Relaxed structures: In0.25Ga0.75As0.1875Sb0.8125/In0.25Al0.75As0.1875Sb0.8125 on AlSb(001)

Each layer is strained to the substrate's lattice, and an alloy is one quasirandom cell.

Bulk In0.25Ga0.75As0.1875Sb0.8125, strained in its (001) plane (3 As, 12 Ga, 4 In and 13 Sb atoms), relaxed in r2SCAN+rVV10:
32
Lattice="8.7186 0 0 0 8.7186 0 0 0 12.1835" pbc="T T T"
Ga 4.35 4.511 0.63
Ga 8.717 4.428 0.704
Ga 4.293 8.577 0.732
In 0.087 8.673 0.824
Sb 2.192 4.461 2.175
Sb 6.521 4.485 2.202
As 2.305 8.597 2.253
Sb 6.436 8.612 2.281
In 2.218 2.095 3.714
Ga 2.207 6.607 3.74
In 6.515 2.192 3.838
Ga 6.53 6.545 3.856
Sb 0.029 6.569 5.303
Sb 4.344 6.552 5.329
Sb 0.048 2.147 5.495
Sb 4.32 2.151 5.52
Ga 0.002 4.423 6.879
Ga 4.354 4.403 6.855
Ga 0.086 8.645 6.977
Ga 4.277 8.655 6.963
Sb 2.206 4.471 8.337
Sb 6.503 4.392 8.406
As 2.199 8.585 8.354
Sb 6.522 8.691 8.426
In 2.194 2.089 9.798
Ga 6.507 2.178 9.907
Ga 2.285 6.61 9.874
Ga 6.415 6.55 9.974
Sb 0.019 6.502 11.286
Sb 8.656 2.243 11.425
As 4.32 6.577 11.374
Sb 4.402 2.156 11.504

Bulk In0.25Al0.75As0.1875Sb0.8125, strained in its (001) plane (12 Al, 3 As, 4 In and 13 Sb atoms), relaxed in r2SCAN+rVV10:
32
Lattice="8.7186 0 0 0 8.7186 0 0 0 12.3018" pbc="T T T"
Al 4.346 4.51 0.629
Al 0.003 4.412 0.721
Al 4.27 8.577 0.74
In 0.083 8.667 0.828
Sb 2.199 4.46 2.205
Sb 6.515 4.476 2.224
As 2.3 8.603 2.27
Sb 6.431 8.614 2.291
In 2.218 2.098 3.749
Al 2.206 6.626 3.766
In 6.517 2.183 3.868
Al 6.534 6.547 3.894
Sb 0.04 6.576 5.358
Sb 4.336 6.563 5.38
Sb 0.048 2.142 5.537
Sb 4.322 2.145 5.561
Al 0.004 4.418 6.94
Al 4.355 4.4 6.918
Al 4.266 8.661 7.036
Al 0.102 8.65 7.053
Sb 2.203 4.476 8.425
As 2.201 8.587 8.439
Sb 6.509 4.393 8.492
Sb 6.525 8.687 8.498
In 2.2 2.095 9.897
Al 6.508 2.17 10.001
Al 2.291 6.628 9.98
Al 6.405 6.555 10.085
Sb 0.022 6.494 11.399
Sb 8.665 2.228 11.534
As 4.314 6.582 11.493
Sb 4.401 2.15 11.62

A superlattice of the two layers (17 Al, 8 As, 17 Ga, 14 In and 40 Sb atoms), relaxed in r2SCAN:
96
Lattice="8.7186 0 0 0 8.7186 0 0 0 36.7278" pbc="T T T"
Ga 0.032 4.428 0.685
Ga 4.33 4.422 0.785
In 0.101 8.666 0.789
Ga 4.255 8.638 0.851
Sb 6.567 4.457 2.225
Sb 2.153 4.461 2.259
As 2.257 8.602 2.318
Sb 6.466 8.632 2.291
In 2.18 2.095 3.772
Ga 6.543 6.545 3.843
Ga 2.191 6.614 3.793
In 6.557 2.186 3.878
Sb 0.014 6.571 5.331
Sb 4.358 6.552 5.328
Sb 4.33 2.154 5.516
Sb 0.046 2.144 5.564
Ga 0 4.432 6.904
Ga 4.361 4.405 6.858
Ga 0.085 8.633 7.003
Ga 4.287 8.658 6.955
Sb 2.213 4.475 8.339
As 2.208 8.58 8.346
Sb 6.504 4.393 8.414
Sb 6.523 8.688 8.425
In 2.196 2.083 9.784
Ga 6.512 2.172 9.893
Ga 2.287 6.616 9.866
Ga 6.421 6.554 9.966
Sb 0.022 6.505 11.282
As 4.326 6.585 11.342
Sb 8.657 2.236 11.408
Sb 4.409 2.145 11.47
Ga 4.356 4.51 12.739
Ga 8.715 4.42 12.864
Ga 4.3 8.574 12.885
In 0.085 8.676 13.003
Sb 2.223 4.454 14.282
Sb 6.491 4.483 14.326
As 2.322 8.603 14.401
Sb 6.423 8.607 14.452
In 2.275 2.113 15.84
Ga 2.241 6.589 15.841
In 6.457 2.209 15.974
Ga 6.496 6.521 16.001
Sb 0.052 6.488 17.343
Sb 0.049 2.233 17.514
Sb 4.316 6.537 17.504
Sb 4.311 2.154 17.733
Al 0.029 4.415 18.995
Al 4.335 4.412 19.096
In 0.099 8.66 19.087
Al 4.239 8.639 19.161
Sb 2.152 4.466 20.582
Sb 6.57 4.454 20.555
As 2.252 8.609 20.634
Sb 6.469 8.628 20.6
In 2.177 2.103 22.101
Al 2.188 6.635 22.115
In 6.559 2.175 22.203
Al 6.549 6.55 22.189
Sb 0.026 6.58 23.686
Sb 4.35 6.564 23.675
Sb 0.046 2.143 23.903
Sb 4.329 2.148 23.851
Al 4.361 4.401 25.209
Al 0 4.429 25.262
Al 4.27 8.664 25.322
Al 0.1 8.643 25.373
Sb 2.211 4.483 26.715
As 2.207 8.587 26.721
Sb 6.505 4.398 26.789
Sb 6.522 8.687 26.785
In 2.2 2.095 28.169
Al 6.511 2.168 28.273
Al 2.291 6.637 28.256
Al 6.408 6.562 28.362
Sb 0.022 6.501 29.674
As 4.316 6.597 29.743
Sb 8.663 2.225 29.8
Sb 4.405 2.141 29.87
Al 4.346 4.513 31.132
Al 8.717 4.41 31.277
Al 4.273 8.578 31.293
In 0.076 8.672 31.406
Sb 2.226 4.457 32.707
Sb 6.482 4.478 32.734
As 2.313 8.615 32.818
Sb 6.415 8.616 32.862
In 2.269 2.124 34.274
Al 2.232 6.611 34.263
In 6.458 2.213 34.398
Al 6.497 6.519 34.425
Sb 0.05 6.493 35.777
Sb 0.044 2.246 35.947
Sb 4.312 6.544 35.937
Sb 4.313 2.16 36.16
